Relaxed structures: P21/m NbSe3(10-1) on P63/mmc Mg(10-10)

3 cells of NbSe3(10-1) on 10 of Mg(10-10), with [010] along [0001]; the film is strained by +0.0% and −0.1% in the plane and +0.2% along its normal. The learned potential PET-MAD placed the film on the substrate, for up to three pairs of terminations. DFT then relaxed up to 6 Å on each side of the interface, with the rest of the substrate held and the rest of the film rigid, and the same atoms of each slab alone.

The interface (100 Mg, 36 Nb and 108 Se atoms), relaxed in r2SCAN+rVV10:
244
Lattice="0 10.473 0 -15.7088 0 0 0 0 44.8" pbc="T T F"
Mg -12.571 3.925 7.213
Mg -9.429 3.925 7.213
Mg -6.287 3.925 7.213
Mg -3.146 3.925 7.213
Mg -0.004 3.925 7.213
Mg -12.571 9.161 7.213
Mg -9.429 9.161 7.213
Mg -6.287 9.161 7.213
Mg -3.146 9.161 7.213
Mg -0.004 9.161 7.213
Mg -14.142 1.307 7.977
Mg -11 1.307 7.977
Mg -7.858 1.307 7.977
Mg -4.717 1.307 7.977
Mg -1.575 1.307 7.977
Mg -14.142 6.543 7.977
Mg -11 6.543 7.977
Mg -7.858 6.543 7.977
Mg -4.717 6.543 7.977
Mg -1.575 6.543 7.977
Mg -14.141 3.926 9.903
Mg -10.999 3.926 9.903
Mg -7.857 3.926 9.903
Mg -4.716 3.926 9.903
Mg -1.574 3.926 9.903
Mg -14.141 9.163 9.903
Mg -10.999 9.163 9.903
Mg -7.857 9.163 9.903
Mg -4.716 9.163 9.903
Mg -1.574 9.163 9.903
Mg -12.569 1.31 10.755
Mg -9.427 1.31 10.755
Mg -6.285 1.31 10.755
Mg -3.144 1.31 10.755
Mg -0.002 1.31 10.755
Mg -12.569 6.546 10.755
Mg -9.427 6.546 10.755
Mg -6.285 6.546 10.755
Mg -3.144 6.546 10.755
Mg -0.002 6.546 10.755
Mg -12.567 3.927 12.609
Mg -9.425 3.927 12.609
Mg -6.284 3.927 12.609
Mg -3.142 3.927 12.609
Mg 0 3.927 12.609
Mg -12.567 9.164 12.609
Mg -9.425 9.164 12.609
Mg -6.284 9.164 12.609
Mg -3.142 9.164 12.609
Mg 0 9.164 12.609
Mg -14.138 1.309 13.516
Mg -10.996 1.309 13.516
Mg -7.854 1.309 13.516
Mg -4.713 1.309 13.516
Mg -1.571 1.309 13.516
Mg -14.138 6.546 13.516
Mg -10.996 6.546 13.516
Mg -7.854 6.546 13.516
Mg -4.713 6.546 13.516
Mg -1.571 6.546 13.516
Mg -1.464 9.204 15.132
Mg -4.738 3.859 15.28
Mg -1.419 3.911 15.299
Mg -7.952 9.228 15.272
Mg -14.101 3.953 15.45
Mg -11.036 3.968 15.386
Mg -7.923 3.988 15.361
Mg -4.739 9.104 15.43
Mg -11.071 9.184 15.385
Mg -14.146 9.171 15.524
Mg -3.051 6.613 16.018
Mg -3.147 1.171 16.288
Mg -6.324 1.437 16.277
Mg -6.497 6.637 16.257
Mg -9.483 1.35 16.355
Mg -12.644 1.357 16.492
Mg -9.563 6.64 16.5
Mg -12.676 6.566 16.672
Mg -0.092 6.602 16.695
Mg -0.129 1.259 16.829
Se -4.113 4.822 17.616
Mg -2.058 8.897 17.867
Mg -6.666 9.351 17.909
Mg -9.39 4.036 18.129
Mg -2.094 3.397 18.222
Mg -6.504 4.14 18.239
Mg -9.446 9.232 18.218
Mg -12.316 9.201 18.309
Mg -12.271 3.99 18.371
Mg -4.692 7.348 18.41
Se -4.246 10.084 18.373
Mg -15.115 4.144 18.461
Mg -15.129 9.061 18.721
Mg -7.774 1.484 19.038
Mg -10.867 1.38 19.207
Mg -4.785 1.937 19.308
Mg -7.577 6.766 19.387
Mg -13.955 1.418 19.457
Mg -10.776 6.611 19.605
Mg -13.723 6.549 19.785
Mg -1.064 6.519 19.828
Mg -1.317 0.848 19.875
Se -3.61 6.505 20.492
Se -2.824 3.026 20.742
Se -9.089 4.886 20.785
Se -9.105 8.382 20.896
Se -9.133 1.321 21.22
Se -15.145 4.747 21.247
Se -6.198 4.716 21.228
Se -12.167 8.228 21.327
Se -6.169 8.293 21.294
Se -6.191 1.357 21.445
Se -12.096 4.786 21.392
Se -15.238 8.306 21.366
Se -12.259 1.296 21.45
Se -2.757 10.004 21.558
Se -15.29 1.294 21.729
Nb -3.923 4.706 22.516
Se -1.894 6.419 22.453
Nb -3.88 1.622 22.595
Nb -7.942 3.25 22.606
Nb -7.906 6.549 22.558
Nb -3.909 8.038 22.605
Nb -7.83 9.89 22.611
Nb -13.588 3.143 22.832
Nb -13.533 6.523 22.819
Nb -13.596 9.918 22.843
Se -10.885 3.076 23.813
Se -10.877 6.545 23.806
Se -10.925 10.005 23.816
Se -5.286 10.027 23.803
Se -5.456 3.121 23.905
Se -5.456 6.457 23.872
Se -0.286 3.102 24.109
Se -0.27 9.987 24.144
Se -0.121 6.522 24.169
Se -8.186 1.312 24.477
Se -8.239 8.284 24.533
Se -8.272 4.843 24.555
Se -13.403 1.304 24.818
Se -13.371 4.781 24.866
Se -13.379 8.277 24.865
Se -2.862 1.306 24.969
Se -2.894 4.763 24.991
Se -2.858 8.277 25
Nb -10.762 1.304 25.816
Nb -10.762 4.795 25.816
Nb -10.762 8.286 25.816
Nb -0.247 1.3 26.122
Nb -0.247 4.792 26.122
Nb -0.247 8.283 26.122
Nb -4.32 3.04 26.332
Nb -4.32 6.531 26.332
Nb -4.32 10.022 26.332
Se -6.271 1.274 26.77
Se -6.271 4.765 26.77
Se -6.271 8.256 26.77
Se -9.4 3.065 27.26
Se -9.4 6.556 27.26
Se -9.4 10.047 27.26
Se -1.799 3.041 27.412
Se -1.799 6.532 27.412
Se -1.799 10.023 27.412
Se -11.836 3.035 27.529
Se -14.6 3.052 27.545
Se -14.6 6.543 27.545
Se -11.836 6.526 27.529
Se -14.6 10.034 27.545
Se -11.836 10.017 27.529
Se -4.477 1.307 28.324
Se -4.477 4.798 28.324
Se -4.477 8.289 28.324
Se -7.37 3.025 29.948
Se -7.37 6.516 29.948
Se -7.37 10.007 29.948
Se -12.946 1.273 30.728
Se -0.019 1.305 30.74
Se -12.946 4.764 30.728
Se -0.019 4.796 30.74
Se -12.946 8.255 30.728
Se -0.019 8.287 30.74
Se -10.04 1.288 30.858
Se -10.04 4.779 30.858
Se -10.04 8.27 30.858
Se -2.445 1.264 31.004
Se -2.445 4.755 31.004
Se -2.445 8.246 31.004
Se -5.569 3.05 31.5
Se -5.569 6.542 31.5
Se -5.569 10.033 31.5
Nb -7.522 1.29 31.94
Nb -7.522 4.781 31.94
Nb -7.522 8.272 31.94
Nb -11.595 3.038 32.148
Nb -11.595 6.529 32.148
Nb -11.595 10.02 32.148
Nb -1.089 3.034 32.456
Nb -1.089 6.525 32.456
Nb -1.089 10.017 32.456
Se -14.218 3.038 33.34
Se -8.899 3.036 33.347
Se -14.218 6.529 33.34
Se -8.899 6.527 33.347
Se -14.218 10.02 33.34
Se -8.899 10.018 33.347
Se -3.565 3.037 33.634
Se -3.565 6.528 33.634
Se -3.565 10.019 33.634
Se -11.65 1.288 34.135
Se -11.65 4.779 34.135
Se -11.65 8.271 34.135
Se -6.337 1.292 34.421
Se -0.997 1.289 34.426
Se -6.337 4.783 34.421
Se -0.997 4.78 34.426
Se -6.337 8.274 34.421
Se -0.997 8.271 34.426
Nb -14.127 1.292 35.327
Nb -14.127 4.783 35.327
Nb -14.127 8.274 35.327
Nb -3.628 1.292 35.624
Nb -3.628 4.783 35.624
Nb -3.628 8.274 35.624
Nb -7.711 3.037 35.83
Nb -7.711 6.528 35.83
Nb -7.711 10.019 35.83
Se -9.662 1.291 36.301
Se -9.662 4.782 36.301
Se -9.662 8.273 36.301
Se -12.766 3.034 36.773
Se -12.766 6.525 36.773
Se -12.766 10.016 36.773
Se -5.18 3.036 36.892
Se -5.18 6.527 36.892
Se -5.18 10.018 36.892
Se -15.217 3.037 37.019
Se -2.271 3.036 37.024
Se -15.217 6.528 37.019
Se -2.271 6.527 37.024
Se -15.217 10.019 37.019
Se -2.271 10.018 37.024
Se -7.842 1.291 37.824
Se -7.842 4.782 37.824
Se -7.842 8.273 37.824

The strained slab of P21/m NbSe3(10-1) alone (36 Nb and 108 Se atoms), relaxed in r2SCAN+rVV10:
144
Lattice="0 10.473 0 -15.7088 0 0 0 0 30.72" pbc="T T F"
Se -3.964 3.118 6.647
Se -3.964 6.609 6.647
Se -3.965 10.1 6.647
Se -12.3 1.377 7.463
Se -9.539 1.376 7.471
Se -12.3 4.869 7.463
Se -9.539 4.867 7.471
Se -12.299 8.359 7.463
Se -9.539 8.358 7.471
Se -6.621 1.374 7.587
Se -6.621 4.865 7.587
Se -6.621 8.355 7.587
Se -14.753 1.376 7.712
Se -14.754 4.868 7.712
Se -14.754 8.358 7.712
Se -2.146 3.117 8.159
Se -2.146 6.607 8.159
Se -2.146 10.098 8.159
Nb -4.105 1.371 8.649
Nb -4.105 4.863 8.648
Nb -4.105 8.352 8.649
Nb -8.174 3.121 8.874
Nb -8.174 6.611 8.874
Nb -8.174 10.103 8.874
Nb -13.39 3.123 9.158
Nb -13.39 6.614 9.158
Nb -13.39 10.103 9.158
Se -10.806 3.123 10.058
Se -5.466 3.117 10.075
Se -10.806 6.614 10.058
Se -5.467 6.608 10.075
Se -10.806 10.106 10.058
Se -5.466 10.099 10.075
Se -0.154 3.122 10.353
Se -0.154 6.612 10.353
Se -0.154 10.103 10.353
Se -8.234 1.375 10.864
Se -8.234 4.866 10.864
Se -8.234 8.357 10.864
Se -13.298 1.376 11.148
Se -2.895 1.37 11.137
Se -13.298 4.868 11.149
Se -2.895 4.861 11.137
Se -13.298 8.359 11.149
Se -2.895 8.352 11.137
Nb -10.716 1.38 12.041
Nb -10.716 4.871 12.041
Nb -10.716 8.362 12.041
Nb -0.201 1.376 12.348
Nb -0.201 4.867 12.348
Nb -0.201 8.358 12.348
Nb -4.274 3.116 12.558
Nb -4.274 6.607 12.558
Nb -4.274 10.098 12.558
Se -6.225 1.35 12.996
Se -6.225 4.841 12.996
Se -6.225 8.332 12.996
Se -9.354 3.141 13.486
Se -9.354 6.632 13.486
Se -9.354 10.123 13.486
Se -1.753 3.117 13.638
Se -1.753 6.608 13.638
Se -1.753 10.099 13.638
Se -14.553 3.128 13.771
Se -11.79 3.111 13.755
Se -14.553 6.619 13.771
Se -11.79 6.602 13.755
Se -14.553 10.11 13.771
Se -11.79 10.093 13.755
Se -4.431 1.383 14.55
Se -4.431 4.873 14.55
Se -4.431 8.364 14.55
Se -7.324 3.101 16.174
Se -7.324 6.592 16.174
Se -7.324 10.083 16.174
Se -12.9 1.349 16.953
Se -15.682 1.381 16.966
Se -12.9 4.84 16.953
Se -15.682 4.872 16.966
Se -12.9 8.331 16.953
Se -15.682 8.363 16.966
Se -9.994 1.364 17.084
Se -9.994 4.855 17.084
Se -9.994 8.346 17.084
Se -2.398 1.34 17.23
Se -2.398 4.831 17.23
Se -2.398 8.322 17.23
Se -5.523 3.126 17.726
Se -5.523 6.617 17.726
Se -5.523 10.108 17.726
Nb -7.476 1.366 18.166
Nb -7.476 4.857 18.166
Nb -7.476 8.348 18.166
Nb -11.549 3.114 18.374
Nb -11.549 6.605 18.374
Nb -11.549 10.096 18.374
Nb -1.043 3.11 18.681
Nb -1.043 6.601 18.681
Nb -1.043 10.092 18.681
Se -14.172 3.113 19.566
Se -8.853 3.111 19.573
Se -14.172 6.604 19.566
Se -8.853 6.603 19.573
Se -14.172 10.095 19.566
Se -8.853 10.094 19.573
Se -3.519 3.113 19.86
Se -3.519 6.604 19.86
Se -3.519 10.095 19.86
Se -11.604 1.364 20.361
Se -11.604 4.855 20.361
Se -11.604 8.346 20.361
Se -6.291 1.367 20.647
Se -6.291 4.859 20.647
Se -6.291 8.35 20.647
Se -0.951 1.365 20.652
Se -0.951 4.856 20.652
Se -0.951 8.347 20.652
Nb -14.081 1.368 21.552
Nb -14.081 4.859 21.552
Nb -14.081 8.35 21.552
Nb -3.582 1.368 21.85
Nb -3.582 4.859 21.85
Nb -3.582 8.35 21.85
Nb -7.665 3.113 22.056
Nb -7.665 6.604 22.056
Nb -7.665 10.095 22.056
Se -9.615 1.367 22.527
Se -9.615 4.858 22.527
Se -9.615 8.349 22.527
Se -12.72 3.11 22.999
Se -12.72 6.601 22.999
Se -12.72 10.092 22.999
Se -5.134 3.111 23.117
Se -5.134 6.603 23.117
Se -5.134 10.094 23.117
Se -15.171 3.113 23.244
Se -15.171 6.604 23.244
Se -15.171 10.095 23.244
Se -2.225 3.112 23.25
Se -2.225 6.603 23.25
Se -2.225 10.094 23.25
Se -7.795 1.367 24.05
Se -7.795 4.858 24.05
Se -7.795 8.349 24.05
